Relaxed crystal structures

CuFeIrS4 (Imma), relaxed in r2SCAN:
{"group": "Imma", "cell": {"a": 6.739, "b": 7.034, "c": 9.733}, "sites": [["Cu", "4e", 0, 0.25, 0.6297], ["Fe", "4c", 0.25, 0.25, 0.25], ["Ir", "4a", 0, 0, 0], ["S", "8h", 0, 0.0207, 0.2422], ["S", "8i", 0.2331, 0.25, 0.0114]]}
